Relaxed structures: In0.875Ga0.125As0.4375P0.5625/In0.4375Al0.5625As0.625P0.375 on InP(001)

Each layer is strained to the substrate's lattice, and an alloy is one quasirandom cell.

A superlattice of the two layers (Al12As24Ga2In34P24), relaxed in r2SCAN:
96
Lattice="8.3226 0 0 0 8.3226 0 0 0 34.765" pbc="T T T"
In 8.287 0.046 0.636
In 4.198 0.07 0.743
In 4.167 4.104 0.819
In 8.317 4.13 0.789
As 2.056 0.024 2.206
P 6.267 0.037 2.197
P 2.087 4.148 2.274
P 6.237 4.135 2.28
In 6.234 2.055 3.746
In 2.133 6.234 3.739
In 6.199 6.277 3.669
In 2.093 2.099 3.769
As 8.304 6.236 5.197
As -0.001 2.085 5.292
P 4.19 6.341 5.254
As 4.164 1.979 5.352
In 4.188 4.239 6.716
Ga 4.193 8.234 6.717
In 8.297 4.195 6.796
In 8.301 8.286 6.784
P 6.123 8.294 8.118
P 6.219 4.174 8.219
As 2.197 8.199 8.202
As 2.103 4.272 8.304
In 6.171 2.052 9.603
In 2.143 2.045 9.684
Ga 2.105 6.265 9.73
In 6.222 6.258 9.651
P 0.083 6.271 11.029
As 8.296 2.049 11.138
P 4.08 6.241 11.061
P 4.184 2.075 11.17
In 0.016 4.239 12.579
In 4.147 4.193 12.571
In 8.295 8.238 12.646
In 4.187 8.284 12.566
P 6.233 4.217 14.023
P 2.092 4.199 14.064
As 2.116 8.28 14.136
P 6.205 8.258 14.105
In 6.21 2.107 15.447
In 2.11 2.144 15.542
In 6.168 6.2 15.619
In 2.161 6.169 15.672
As 8.294 2.094 16.994
As 4.19 2.193 17.109
As 8.31 6.224 17.109
P 4.18 6.124 17.237
In 4.194 0.005 18.571
In 8.288 0.043 18.575
In 8.309 4.112 18.618
Al 4.175 4.154 18.592
P 2.19 4.055 19.957
P 6.13 4.068 19.969
As 2.074 0.098 20.105
P 6.247 0.099 20.076
Al 6.25 2.119 21.344
Al 2.072 2.175 21.418
In 2.075 6.148 21.428
In 6.243 6.212 21.38
P 8.29 2.221 22.641
As 4.196 2.104 22.754
P 8.302 6.129 22.854
As 4.175 6.237 22.965
In 8.295 0.063 24.094
Al 8.249 4.123 24.115
Al 4.183 0.06 24.162
Al 4.228 4.116 24.199
As 2.064 4.054 25.407
As 2.174 0.106 25.533
P 6.252 4.147 25.504
As 6.143 0.008 25.627
Al 2.111 2.124 26.9
Al 6.213 2.165 26.863
In 2.116 6.201 26.921
Al 6.209 6.151 26.881
As 8.312 2.099 28.132
As 4.175 2.219 28.27
As 8.208 6.228 28.282
As 4.279 6.113 28.422
In 8.252 0.059 29.744
In 4.23 0.059 29.772
In 8.311 4.105 29.787
Al 4.181 4.103 29.854
As 2.063 0.101 31.243
P 6.166 4.037 31.195
P 2.161 4.056 31.17
P 6.259 0.119 31.304
Al 2.039 2.148 32.601
Al 6.283 2.116 32.597
In 2.055 6.181 32.608
In 6.266 6.206 32.574
As 4.164 2.114 33.893
P 8.319 2.143 33.902
As 4.173 6.225 34.099
P 8.31 6.199 34.07
